Relaxed structures from a DFT study of an N dangling bond (backed by two Si and one Ga) near the interface of Si3N4 on the polar faces of GaN

They can include metastable forms and reference structures, such as a clean host or a free molecule. Learned potentials proposed many of the starting structures, and made any amorphous part.

A reaction's end (Ga75H22N146Si50, net moment 1 μB), relaxed in r2SCAN:
293
Lattice="11.4786 0 0 -0.4415 11.4701 0 -0.2932 -0.2245 23.9293" pbc="T T T"
H 7.259 10.286 0.024
N 10.163 1.233 0.444
N 0.034 6.631 0.549
N 9.185 4.407 0.689
N 1.688 0.432 0.839
N 6.997 1.965 0.795
N 3.84 2.716 0.842
N 0.763 3.569 0.839
N 6.135 4.981 0.768
N 2.171 8.856 0.829
N 10.542 9.634 0.784
N 4.303 11.093 0.783
N 3.061 5.777 0.863
N 8.307 7.354 0.932
N 5.27 8.078 0.894
N 7.422 10.401 1.013
Ga 8.741 2.499 1.253
Ga 9.237 10.972 1.317
Ga 6.534 0.272 1.444
Ga 0.406 1.679 1.358
Ga 5.696 3.17 1.408
Ga 10.951 4.875 1.423
Ga 4.755 6.261 1.416
Ga 1.787 7.029 1.366
Ga 10.137 7.84 1.353
Ga 0.845 10.182 1.384
Ga 3.374 0.902 1.455
Ga 2.585 4.088 1.466
Ga 7.848 5.56 1.466
Ga 3.921 9.337 1.489
Ga 7.003 8.613 1.564
N 0.361 1.738 3.335
N 8.802 2.501 3.269
N 10.972 4.829 3.343
N 10.111 7.842 3.314
N 9.227 10.934 3.297
N 6.541 0.192 3.398
N 3.48 0.944 3.403
N 5.662 3.257 3.368
N 2.575 4 3.407
N 7.881 5.546 3.385
N 4.821 6.312 3.385
N 1.697 7.084 3.35
N 3.916 9.358 3.408
N 0.82 10.118 3.359
N 7.009 8.608 3.467
Ga 1.687 0.446 3.985
Ga 10.097 1.233 3.991
Ga 7.019 1.991 3.959
Ga 3.908 2.731 4.022
Ga 0.808 3.505 3.998
Ga 9.216 4.263 3.986
Ga 6.109 5.026 4.022
Ga 3.03 5.803 3.983
Ga -0.046 6.597 4.019
Ga 8.358 7.33 4.022
Ga 2.128 8.856 4.018
Ga 10.536 9.642 3.976
Ga 7.464 10.423 4.007
Ga 4.352 11.151 4.05
Ga 5.236 8.078 4.059
N 7.018 1.979 5.93
N 9.224 4.266 5.937
N 3.032 5.798 5.946
N 10.534 9.637 5.936
N 1.696 0.447 5.957
N 10.1 1.215 5.955
N 3.913 2.737 5.97
N 0.818 3.502 5.953
N 6.126 5.026 5.963
N -0.058 6.573 5.966
N 8.353 7.335 5.964
N 5.237 8.087 5.992
N 2.14 8.863 5.965
N 7.465 10.405 5.959
N 4.354 11.148 5.991
Ga 6.57 0.199 6.595
Ga 3.46 0.957 6.606
Ga 0.387 1.722 6.62
Ga 8.773 2.484 6.59
Ga 5.683 3.236 6.588
Ga 2.588 4.015 6.594
Ga 10.989 4.778 6.596
Ga 7.895 5.543 6.571
Ga 4.793 6.291 6.601
Ga 1.721 7.075 6.595
Ga 10.113 7.868 6.608
Ga 7.014 8.617 6.58
Ga 3.902 9.361 6.609
Ga 0.817 10.136 6.61
Ga 9.226 10.904 6.614
N 8.77 2.487 8.545
N 5.679 3.228 8.538
N 2.594 4.008 8.548
N 11.005 4.773 8.548
N 7.895 5.552 8.511
N 4.801 6.278 8.547
N 1.727 7.072 8.537
N 7.009 8.617 8.525
N 3.9 9.342 8.548
N 6.561 0.181 8.555
N 3.469 0.956 8.555
N 0.4 1.712 8.591
N 10.122 7.889 8.561
N 0.825 10.123 8.576
N 9.227 10.902 8.578
Ga 9.221 4.288 9.145
Ga -0.041 6.579 9.15
Ga 8.346 7.343 9.128
Ga 5.245 8.072 9.141
Ga 1.732 0.418 9.24
Ga 10.098 1.222 9.207
Ga 6.999 1.966 9.181
Ga 3.91 2.738 9.207
Ga 0.855 3.497 9.237
Ga 6.139 5.005 9.159
Ga 3.026 5.787 9.199
Ga 2.143 8.842 9.222
Ga 7.455 10.389 9.191
Ga 4.331 11.127 9.168
Ga 10.558 9.668 9.285
N 8.356 7.367 11.046
N 6.986 1.944 11.146
N 9.213 4.323 11.075
N 6.152 4.97 11.111
N 3.021 5.789 11.144
N -0.045 6.605 11.073
N 5.258 8.035 11.078
N 4.296 11.073 11.102
N 1.769 0.374 11.188
N 10.066 1.246 11.158
N 3.909 2.739 11.161
N 0.869 3.491 11.218
N 2.154 8.807 11.181
N 7.441 10.387 11.162
N 10.563 9.73 11.324
Ga 6.481 0.142 11.717
Ga 8.742 2.556 11.706
Ga 10.988 4.832 11.692
Ga 7.88 5.613 11.719
Ga 4.81 6.241 11.707
Ga 10.11 7.878 11.731
Ga 7.007 8.581 11.705
Ga 3.938 9.267 11.745
Ga 3.503 0.942 11.84
Ga 0.406 1.62 11.825
Ga 5.669 3.203 11.775
Ga 1.688 7.029 11.828
Ga 2.623 4.035 11.918
Ga 9.136 10.996 11.875
Ga 0.943 10.092 12.002
H 10.572 2.879 13.147
H -0.245 3.191 13.05
H 0.39 1.134 13.324
H 3.72 1.096 13.425
N 6.09 0.002 13.549
N 8.743 2.975 13.587
N 10.673 5.256 13.604
N 8.027 5.795 13.647
N 5.023 6.102 13.604
N 10.005 7.779 13.633
N 6.98 8.304 13.602
N 4.053 8.678 13.745
N 2.961 4.285 13.793
N 1.403 7.114 13.753
N 8.995 0.009 13.946
N 5.568 3.12 13.867
N 1.555 9.814 13.961
H 6.552 3.347 14.066
Si 9.072 4.585 14.126
H 4.255 9.618 14.121
Si 8.388 7.429 14.16
Si 5.492 7.613 14.199
Si -0.204 6.798 14.301
Si 4.565 4.645 14.358
H 0.468 2.687 14.496
Si 2.375 8.338 14.488
H 9.303 10.996 14.495
Si 5.576 1.321 14.586
Si 6.935 11.161 14.627
Si 8.769 1.721 14.741
N 0.537 3.462 15.147
Si 0.879 10.614 15.246
N 7.213 1.346 15.326
Si 2.165 3.946 15.257
N 1.499 0.824 15.516
N 10.653 10.655 15.675
N 3.345 2.752 15.848
N 9.15 4.338 15.79
N 4.627 0.456 15.906
N 10.092 1.87 15.868
N 5.686 7.645 15.913
N 8.468 7.873 15.862
N 6.568 10.164 15.936
N -0.385 6.798 16.039
N 4.713 4.831 16.091
Si 10.6 3.501 16.156
N 2.797 8.055 16.176
Si -0.127 0.82 16.274
Si 2.999 1.191 16.285
H 9.011 5.133 16.401
N 1.959 5.28 16.404
Si 7.028 8.585 16.453
Si 9.803 7.594 16.91
Si 4.367 7.933 16.909
N 1.278 10.044 16.893
Si 5.256 10.868 16.925
Si 4.526 3.339 16.981
H 6.404 2.05 17.064
Si 3.454 5.398 17.208
Si 0.506 5.761 17.169
Si -0.375 10.212 17.297
N 4.238 9.582 17.541
N 11.066 4.222 17.611
Si 2.498 9.179 17.603
N 5.679 2.354 17.721
H 6.804 6.054 17.847
N 2.582 1.359 17.935
N 10.3 8.927 17.946
N -0.168 0.332 17.996
N 9.389 6.445 18.099
N 4.066 6.702 18.108
N 6.846 0.12 18.177
N 3.492 4.006 18.203
N 7.081 8.766 18.163
H 2.041 0.616 18.349
N 0.601 6.754 18.603
H 8.722 2.151 18.673
Si 7.919 5.998 18.805
Si 2.664 2.738 18.942
Si 7.365 10.362 18.886
N 9.633 2.214 19.121
Si 10.055 3.893 19.05
Si 5.907 1.275 19.154
N 8.349 4.431 19.339
N 2.1 8.857 19.34
Si 10.351 0.693 19.421
Si 10.561 6.517 19.383
N 8.972 10.677 19.509
Si 6.497 8.128 19.73
Si 10.106 9.303 19.651
Si 4.273 6.28 19.832
N 4.97 -0.062 19.956
N 1.288 3.033 19.967
Si 1.602 7.275 19.953
N 3.802 2.307 20.131
N 10.921 4.98 20.081
N 5.425 4.905 20.173
N 2.562 5.865 20.28
N 7.494 6.864 20.26
N 9.895 7.778 20.326
N 4.889 7.927 20.282
N 6.635 9.758 20.324
N 6.394 2.477 20.369
Si 7.112 4.04 20.441
N 2.137 0.324 20.512
Si 1.118 4.658 20.617
N -0.033 9.896 20.604
Si 1.712 10.069 20.589
Si 3.77 0.745 20.801
Si 4.891 3.372 20.76
Si 4.774 9.74 20.809
N 10.982 0.942 21.135
Si 1.124 1.603 21.057
H -0.393 10.71 21.119
Si 8.691 7.379 21.48
H 0.159 8.238 21.532
N 0.701 7.374 21.573
N 3.132 9.88 21.682
Si 7.255 10.102 21.922
N 8.358 0.292 22.151
N 7.364 4.302 22.178
N 0.77 4.834 22.327
N 8.201 8.754 22.328
N 4.517 3.639 22.42
N 9.544 6.032 22.371
N 5.525 10.151 22.409
H 7.56 0.831 22.51
N 4.074 0.941 22.477
Si 9.801 1.263 22.503
N 1.673 2.305 22.54
N 10.12 3.038 22.525
H 5.497 6.122 22.571
Si -0.165 6.242 22.657
Si 8.969 4.399 22.842
Si 5.788 4.724 22.949
Si 3.427 2.409 23.05
Si 0.379 3.356 23.047
Si 4.046 10.83 22.964
H 1.934 8.628 23.736
H 10.176 9.393 23.692
H 5.018 7.907 23.804
H 7.959 7.28 23.85

A reaction's end (Ga75H22N146Si50, net moment 1 μB), relaxed in r2SCAN:
293
Lattice="11.4786 0 0 -0.4415 11.4701 0 -0.2932 -0.2245 23.9293" pbc="T T T"
H 7.219 10.312 0.023
N 10.155 1.236 0.445
N 0.028 6.633 0.547
N 9.18 4.408 0.689
N 1.679 0.436 0.841
N 6.987 1.97 0.798
N 3.834 2.718 0.843
N 0.757 3.57 0.84
N 6.128 4.986 0.768
N 2.161 8.861 0.828
N 10.532 9.639 0.779
N 4.298 11.095 0.785
N 3.052 5.78 0.863
N 8.298 7.359 0.925
N 5.258 8.082 0.891
N 7.408 10.409 1.01
Ga 8.732 2.504 1.25
Ga 10.128 7.843 1.345
Ga 9.224 10.976 1.31
Ga 6.522 0.28 1.449
Ga 0.397 1.683 1.359
Ga 5.686 3.177 1.408
Ga 10.945 4.879 1.42
Ga 4.747 6.266 1.412
Ga 1.779 7.033 1.363
Ga 0.834 10.186 1.381
Ga 3.366 0.905 1.454
Ga 2.578 4.09 1.464
Ga 7.842 5.565 1.461
Ga 3.911 9.342 1.489
Ga 6.992 8.618 1.555
N 0.346 1.746 3.336
N 8.787 2.51 3.267
N 10.959 4.837 3.339
N 1.684 7.092 3.348
N 10.097 7.85 3.307
N 9.21 10.942 3.29
N 6.524 0.202 3.401
N 3.465 0.952 3.404
N 5.646 3.265 3.368
N 2.562 4.007 3.406
N 7.867 5.554 3.38
N 4.807 6.321 3.382
N 3.902 9.368 3.408
N 0.805 10.126 3.356
N 6.994 8.616 3.459
Ga 1.672 0.454 3.982
Ga 10.08 1.24 3.985
Ga 7.004 2.002 3.957
Ga 3.892 2.739 4.025
Ga 0.794 3.515 3.992
Ga 9.202 4.272 3.981
Ga 6.094 5.035 4.018
Ga 3.016 5.811 3.98
Ga -0.061 6.607 4.014
Ga 8.343 7.34 4.014
Ga 2.113 8.864 4.013
Ga 10.519 9.65 3.967
Ga 7.447 10.431 4.002
Ga 5.221 8.087 4.054
Ga 4.335 11.161 4.052
N 10.076 1.227 5.948
N 6.996 1.993 5.927
N 0.798 3.518 5.947
N 9.204 4.279 5.932
N 3.012 5.809 5.945
N 10.512 9.649 5.926
N 1.674 0.46 5.956
N 3.891 2.748 5.976
N 6.104 5.038 5.96
N -0.077 6.587 5.96
N 8.331 7.349 5.955
N 5.217 8.099 5.987
N 2.12 8.875 5.96
N 7.442 10.418 5.954
N 4.332 11.163 5.996
Ga 6.551 0.215 6.591
Ga 3.434 0.97 6.612
Ga 0.361 1.74 6.605
Ga 8.75 2.498 6.584
Ga 5.664 3.249 6.588
Ga 2.565 4.029 6.594
Ga 10.968 4.794 6.589
Ga 7.873 5.558 6.562
Ga 4.773 6.304 6.598
Ga 1.701 7.088 6.59
Ga 10.09 7.881 6.598
Ga 6.993 8.63 6.575
Ga 3.883 9.372 6.603
Ga 0.793 10.146 6.6
Ga 9.203 10.915 6.605
N 8.742 2.504 8.537
N 5.658 3.245 8.539
N 10.98 4.795 8.541
N 7.868 5.571 8.499
N 4.775 6.294 8.544
N 1.706 7.09 8.533
N 10.095 7.905 8.548
N 6.984 8.634 8.519
N 3.878 9.357 8.542
N 6.538 0.203 8.553
N 3.429 0.97 8.574
N 0.361 1.741 8.573
N 2.565 4.024 8.554
N 0.795 10.134 8.565
N 9.2 10.913 8.567
Ga 9.193 4.306 9.129
Ga -0.066 6.605 9.137
Ga 8.321 7.359 9.121
Ga 5.223 8.087 9.139
Ga 4.316 11.139 9.15
Ga 1.661 0.436 9.215
Ga 10.066 1.233 9.191
Ga 6.979 1.986 9.194
Ga 3.891 2.764 9.201
Ga 0.821 3.518 9.237
Ga 6.117 5.026 9.158
Ga 3.002 5.804 9.2
Ga 2.12 8.862 9.215
Ga 7.429 10.404 9.19
Ga 10.527 9.68 9.28
N 8.332 7.383 11.036
N 10.04 1.247 11.131
N 9.188 4.347 11.053
N 6.129 5 11.103
N 2.997 5.801 11.146
N -0.067 6.638 11.057
N 5.234 8.06 11.075
N 4.269 11.095 11.094
N 1.636 0.403 11.18
N 6.978 1.97 11.161
N 3.893 2.757 11.168
N 0.821 3.526 11.237
N 2.134 8.837 11.174
N 7.407 10.407 11.158
N 10.531 9.74 11.314
Ga 6.458 0.171 11.739
Ga 3.408 0.942 11.651
Ga 8.759 2.571 11.702
Ga 10.953 4.87 11.652
Ga 7.859 5.63 11.719
Ga 4.787 6.266 11.71
Ga 10.079 7.895 11.734
Ga 6.988 8.597 11.706
Ga 0.326 1.711 11.837
Ga 5.669 3.238 11.802
Ga 1.668 7.053 11.817
Ga 3.918 9.287 11.753
Ga 2.598 4.053 11.936
Ga 9.107 11.005 11.872
Ga 0.903 10.096 12.001
H 3.378 1.05 13.351
H 0.236 1.491 13.375
N 6.08 -0.011 13.569
N 8.958 2.951 13.552
N 10.801 5.202 13.586
N 8.084 5.778 13.635
N 4.988 6.146 13.605
N 9.999 7.819 13.632
N 6.989 8.294 13.596
N 1.407 7.131 13.74
N 4.059 8.711 13.745
N 5.652 3.256 13.843
N 2.981 4.252 13.806
N 9.014 -0.006 13.939
H 4.059 1.422 13.9
H -0.006 4.536 14.003
N 1.562 9.819 13.955
H 6.62 3.516 14.057
Si 9.157 4.575 14.082
H 4.257 9.654 14.119
Si 8.402 7.423 14.154
Si 5.494 7.64 14.2
Si -0.213 6.838 14.268
Si 4.59 4.673 14.354
H 0.464 2.651 14.455
Si 2.389 8.342 14.483
H 9.312 10.964 14.483
Si 5.578 1.337 14.623
Si 6.944 11.175 14.632
Si 8.833 1.715 14.716
N 0.568 3.394 15.15
N 7.255 1.379 15.288
Si 2.198 3.891 15.275
Si 0.904 10.598 15.26
N 1.541 0.801 15.525
N 9.217 4.327 15.748
N 10.68 10.643 15.683
N 10.106 1.833 15.908
N 3.384 2.72 15.876
N 5.7 7.651 15.911
N 8.474 7.857 15.861
N 6.595 10.173 15.949
N 4.669 0.422 16
N -0.38 6.786 16.018
N 4.713 4.833 16.093
Si 10.626 3.455 16.171
N 2.815 8.043 16.17
Si -0.094 0.802 16.288
Si 3.04 1.156 16.328
H 9.057 5.114 16.363
N 1.96 5.246 16.399
Si 7.046 8.587 16.452
Si 9.811 7.581 16.902
Si 4.382 7.914 16.911
N 1.299 10.02 16.903
Si 4.557 3.342 16.994
Si 5.276 10.839 16.965
H 6.437 2.057 17.078
Si 3.452 5.386 17.208
Si 0.508 5.746 17.155
Si -0.355 10.192 17.304
N 11.081 4.202 17.615
Si 2.52 9.157 17.615
N 4.262 9.543 17.574
N 5.719 2.369 17.739
H 6.814 6.04 17.843
N 10.31 8.91 17.946
N -0.141 0.309 18.011
N 2.577 1.352 17.959
N 9.402 6.428 18.091
N 4.065 6.688 18.11
N 6.872 0.112 18.197
N 3.506 3.998 18.209
N 7.098 8.759 18.165
H 2.017 0.621 18.369
H 8.755 2.128 18.641
N 0.612 6.739 18.593
Si 7.931 5.984 18.799
Si 7.385 10.35 18.898
Si 2.673 2.735 18.951
N 9.647 2.197 19.125
Si 10.066 3.878 19.054
Si 5.931 1.27 19.164
N 8.358 4.418 19.34
N 2.107 8.842 19.348
Si 10.368 0.678 19.427
Si 10.571 6.504 19.375
N 8.99 10.662 19.518
Si 6.506 8.115 19.729
Si 10.12 9.289 19.652
Si 4.279 6.269 19.833
N 4.982 -0.066 19.96
N 1.296 3.025 19.975
Si 1.608 7.261 19.951
N 3.809 2.303 20.14
N 10.929 4.971 20.08
N 5.432 4.896 20.177
N 2.567 5.853 20.283
N 7.504 6.851 20.255
N 9.905 7.763 20.322
N 4.899 7.913 20.285
N 6.644 9.743 20.329
N 6.404 2.469 20.386
Si 7.118 4.035 20.443
N 2.145 0.314 20.524
Si 1.125 4.65 20.621
N -0.023 9.882 20.612
Si 1.722 10.059 20.595
Si 3.779 0.74 20.803
Si 4.9 3.364 20.768
Si 4.785 9.731 20.811
N 10.991 0.933 21.143
Si 1.132 1.594 21.064
H -0.385 10.696 21.126
Si 8.699 7.366 21.475
H 0.168 8.229 21.53
N 0.707 7.364 21.572
N 3.143 9.871 21.686
Si 7.265 10.088 21.926
N 8.365 0.281 22.15
N 7.364 4.303 22.181
N 0.773 4.828 22.33
N 8.212 8.74 22.328
N 4.519 3.638 22.425
N 9.549 6.023 22.368
N 5.534 10.144 22.414
H 7.562 0.821 22.494
N 4.08 0.938 22.48
Si 9.803 1.258 22.502
N 1.675 2.299 22.546
N 10.119 3.033 22.524
H 5.497 6.124 22.569
Si -0.162 6.236 22.655
Si 8.969 4.396 22.841
Si 5.787 4.726 22.948
Si 0.379 3.351 23.048
Si 4.053 10.826 22.964
Si 3.428 2.405 23.051
H 1.927 8.633 23.736
H 10.164 9.396 23.687
H 7.95 7.289 23.843
H 5.003 7.912 23.8

A reaction's end (Ga75H22N146Si50, net moment 1 μB), relaxed in r2SCAN:
293
Lattice="11.4786 0 0 -0.4415 11.4701 0 -0.2932 -0.2245 23.9293" pbc="T T T"
H 7.235 10.301 0.024
N 10.16 1.234 0.443
N 0.034 6.631 0.545
N 9.184 4.407 0.687
N 1.685 0.433 0.84
N 6.992 1.967 0.797
N 3.839 2.716 0.842
N 0.763 3.569 0.837
N 6.133 4.982 0.767
N 2.167 8.858 0.831
N 10.538 9.636 0.782
N 4.302 11.092 0.785
N 3.057 5.777 0.864
N 8.304 7.356 0.927
N 5.264 8.079 0.894
N 7.416 10.404 1.012
Ga 8.737 2.501 1.25
Ga 10.134 7.841 1.348
Ga 9.231 10.973 1.314
Ga 6.528 0.275 1.449
Ga 0.403 1.68 1.358
Ga 5.692 3.173 1.409
Ga 10.951 4.876 1.42
Ga 4.752 6.262 1.415
Ga 1.784 7.03 1.367
Ga 0.841 10.183 1.384
Ga 3.371 0.903 1.455
Ga 2.583 4.087 1.466
Ga 7.846 5.562 1.462
Ga 3.916 9.338 1.493
Ga 6.998 8.615 1.56
N 0.353 1.74 3.335
N 8.794 2.504 3.268
N 10.965 4.832 3.34
N 10.104 7.845 3.31
N 9.217 10.936 3.295
N 6.531 0.195 3.401
N 3.472 0.947 3.405
N 5.652 3.259 3.369
N 2.568 4.002 3.408
N 7.872 5.549 3.381
N 4.812 6.316 3.385
N 1.69 7.088 3.352
N 3.907 9.362 3.412
N 0.812 10.121 3.359
N 7 8.611 3.463
Ga 1.679 0.448 3.985
Ga 10.088 1.235 3.988
Ga 7.01 1.995 3.959
Ga 3.898 2.733 4.028
Ga 0.8 3.508 3.997
Ga 9.208 4.266 3.982
Ga 6.099 5.029 4.021
Ga 3.022 5.806 3.985
Ga -0.054 6.601 4.017
Ga 8.349 7.334 4.018
Ga 2.119 8.86 4.022
Ga 10.528 9.645 3.974
Ga 7.454 10.426 4.006
Ga 5.226 8.081 4.059
Ga 4.341 11.155 4.055
N 7.003 1.983 5.929
N 9.209 4.271 5.933
N 3.017 5.802 5.949
N 10.523 9.643 5.934
N 1.683 0.452 5.956
N 10.087 1.218 5.951
N 3.897 2.739 5.978
N 0.804 3.506 5.953
N 6.109 5.03 5.962
N -0.07 6.58 5.963
N 8.339 7.341 5.959
N 5.222 8.091 5.993
N 2.126 8.87 5.971
N 7.449 10.41 5.958
N 4.339 11.155 5.998
Ga 6.555 0.204 6.598
Ga 3.441 0.96 6.618
Ga 0.374 1.725 6.618
Ga 8.759 2.487 6.583
Ga 5.669 3.24 6.591
Ga 2.572 4.02 6.601
Ga 10.974 4.785 6.589
Ga 7.878 5.549 6.564
Ga 4.778 6.295 6.603
Ga 1.707 7.081 6.597
Ga 10.099 7.874 6.603
Ga 6.999 8.621 6.579
Ga 3.89 9.367 6.612
Ga 0.804 10.147 6.618
Ga 9.211 10.907 6.609
N 8.753 2.489 8.534
N 5.663 3.231 8.541
N 10.983 4.784 8.539
N 7.871 5.561 8.502
N 1.711 7.081 8.541
N 6.99 8.621 8.523
N 6.542 0.188 8.559
N 3.44 0.958 8.573
N 0.38 1.716 8.586
N 2.572 4.013 8.559
N 4.78 6.282 8.55
N 10.103 7.898 8.553
N 3.887 9.35 8.552
N 0.81 10.143 8.588
N 9.208 10.903 8.57
Ga 9.196 4.292 9.124
Ga -0.062 6.591 9.143
Ga 8.328 7.348 9.123
Ga 5.228 8.075 9.144
Ga 10.08 1.222 9.195
Ga 6.988 1.972 9.187
Ga 3.893 2.741 9.21
Ga 0.822 3.502 9.233
Ga 6.12 5.01 9.159
Ga 3.006 5.793 9.208
Ga 2.127 8.856 9.218
Ga 7.438 10.392 9.188
Ga 4.314 11.135 9.177
Ga 1.7 0.438 9.278
Ga 10.54 9.675 9.283
N 9.177 4.328 11.046
N 8.336 7.37 11.041
N 10.053 1.237 11.137
N 6.13 4.976 11.112
N -0.071 6.624 11.064
N 5.239 8.036 11.082
N 4.275 11.085 11.114
N 6.988 1.95 11.154
N 3.901 2.738 11.163
N 0.816 3.506 11.21
N 2.996 5.797 11.161
N 2.139 8.836 11.176
N 7.425 10.387 11.158
N 1.712 0.423 11.258
N 10.55 9.738 11.316
Ga 6.472 0.148 11.719
Ga 8.764 2.557 11.702
Ga 10.934 4.852 11.667
Ga 7.861 5.614 11.71
Ga 4.79 6.242 11.719
Ga 10.085 7.893 11.732
Ga 6.99 8.583 11.704
Ga 3.927 9.276 11.748
Ga 0.345 1.706 11.845
Ga 5.666 3.204 11.775
Ga 1.66 7.064 11.807
Ga 3.483 0.952 11.867
Ga 2.616 4.025 11.914
Ga 9.122 10.994 11.869
Ga 0.923 10.109 12.008
H 0.932 4.799 13.106
H 1.487 5.272 13.274
H 3.74 1.106 13.441
H 0.21 1.541 13.386
N 6.114 -0.007 13.555
N 8.9 2.951 13.559
N 10.611 5.294 13.569
N 8.036 5.782 13.639
N 5.032 6.097 13.617
N 9.977 7.842 13.635
N 6.972 8.299 13.6
N 1.371 7.177 13.747
N 4.051 8.68 13.746
N 3.063 4.199 13.809
N 9.034 -0.013 13.935
N 5.63 3.113 13.875
N 1.575 9.846 13.958
H 6.618 3.324 14.062
Si 9.096 4.565 14.115
H 4.264 9.62 14.118
Si 8.382 7.433 14.157
Si 5.488 7.615 14.203
H 0.378 2.842 14.324
Si -0.247 6.84 14.282
Si 4.633 4.625 14.382
Si 2.374 8.363 14.492
H 9.338 10.966 14.482
Si 5.625 1.32 14.593
Si 6.971 11.156 14.624
Si 8.841 1.706 14.717
N 0.533 3.507 15.086
Si 0.898 10.626 15.25
N 7.272 1.349 15.303
Si 2.188 3.907 15.255
N 1.524 0.834 15.506
N 10.674 10.666 15.673
N 9.151 4.32 15.78
N 4.663 0.459 15.91
N 10.122 1.867 15.883
N 3.368 2.743 15.875
N 5.687 7.649 15.914
N 8.465 7.856 15.865
N 6.593 10.165 15.938
N -0.384 6.798 16.024
Si 10.621 3.505 16.131
N 4.758 4.818 16.112
N 2.8 8.059 16.176
Si -0.095 0.83 16.279
Si 3.026 1.179 16.289
H 9.005 5.117 16.386
N 1.984 5.267 16.386
Si 7.035 8.581 16.455
Si 9.807 7.587 16.906
Si 4.37 7.933 16.91
N 1.291 10.05 16.894
Si 5.278 10.864 16.928
Si 4.552 3.332 17
H 6.437 2.056 17.081
Si 0.524 5.758 17.144
Si 3.473 5.387 17.205
Si -0.365 10.212 17.293
N 4.249 9.582 17.54
N 11.089 4.218 17.591
Si 2.508 9.182 17.605
N 5.705 2.349 17.735
H 6.814 6.049 17.846
N 2.603 1.343 17.939
N 10.308 8.924 17.938
N -0.147 0.327 18
N 9.4 6.437 18.093
N 4.071 6.698 18.105
N 6.863 0.113 18.182
N 3.505 4.001 18.209
N 7.09 8.76 18.165
H 2.065 0.6 18.357
H 8.755 2.141 18.63
N 0.615 6.75 18.586
Si 7.93 5.991 18.802
Si 2.677 2.727 18.942
Si 7.379 10.354 18.889
Si 10.071 3.888 19.034
N 9.648 2.209 19.113
Si 5.926 1.266 19.164
N 8.361 4.424 19.335
N 2.11 8.854 19.338
Si 10.365 0.689 19.418
Si 10.576 6.511 19.37
N 8.986 10.672 19.507
Si 10.118 9.297 19.646
Si 6.506 8.12 19.731
Si 4.282 6.273 19.829
Si 1.612 7.268 19.942
N 4.984 -0.068 19.962
N 1.3 3.025 19.965
N 3.815 2.3 20.132
N 10.936 4.973 20.067
N 5.434 4.899 20.171
N 2.571 5.859 20.276
N 7.505 6.858 20.258
N 9.907 7.77 20.317
N 4.898 7.92 20.281
N 6.646 9.75 20.326
N 6.407 2.47 20.378
Si 7.124 4.034 20.439
N 2.147 0.318 20.515
Si 1.129 4.651 20.612
N -0.024 9.89 20.603
Si 1.722 10.064 20.59
Si 3.781 0.739 20.803
Si 4.902 3.366 20.762
Si 4.785 9.733 20.812
N 10.99 0.939 21.135
Si 1.133 1.598 21.056
H -0.385 10.704 21.117
Si 8.704 7.373 21.474
H 0.168 8.232 21.524
N 0.71 7.368 21.564
N 3.142 9.874 21.683
Si 7.267 10.093 21.924
N 8.366 0.286 22.148
N 7.369 4.302 22.178
N 0.777 4.829 22.321
N 8.216 8.748 22.325
N 4.522 3.637 22.42
N 9.554 6.026 22.363
N 5.534 10.144 22.413
H 7.565 0.825 22.499
N 4.082 0.938 22.48
Si 9.806 1.26 22.501
N 1.678 2.301 22.54
N 10.124 3.035 22.522
H 5.501 6.121 22.568
Si -0.157 6.238 22.651
Si 8.974 4.397 22.84
Si 5.792 4.723 22.947
Si 3.431 2.406 23.05
Si 0.384 3.353 23.044
Si 4.054 10.826 22.965
H 1.932 8.63 23.738
H 10.171 9.395 23.69
H 7.956 7.285 23.845
H 5.009 7.909 23.804
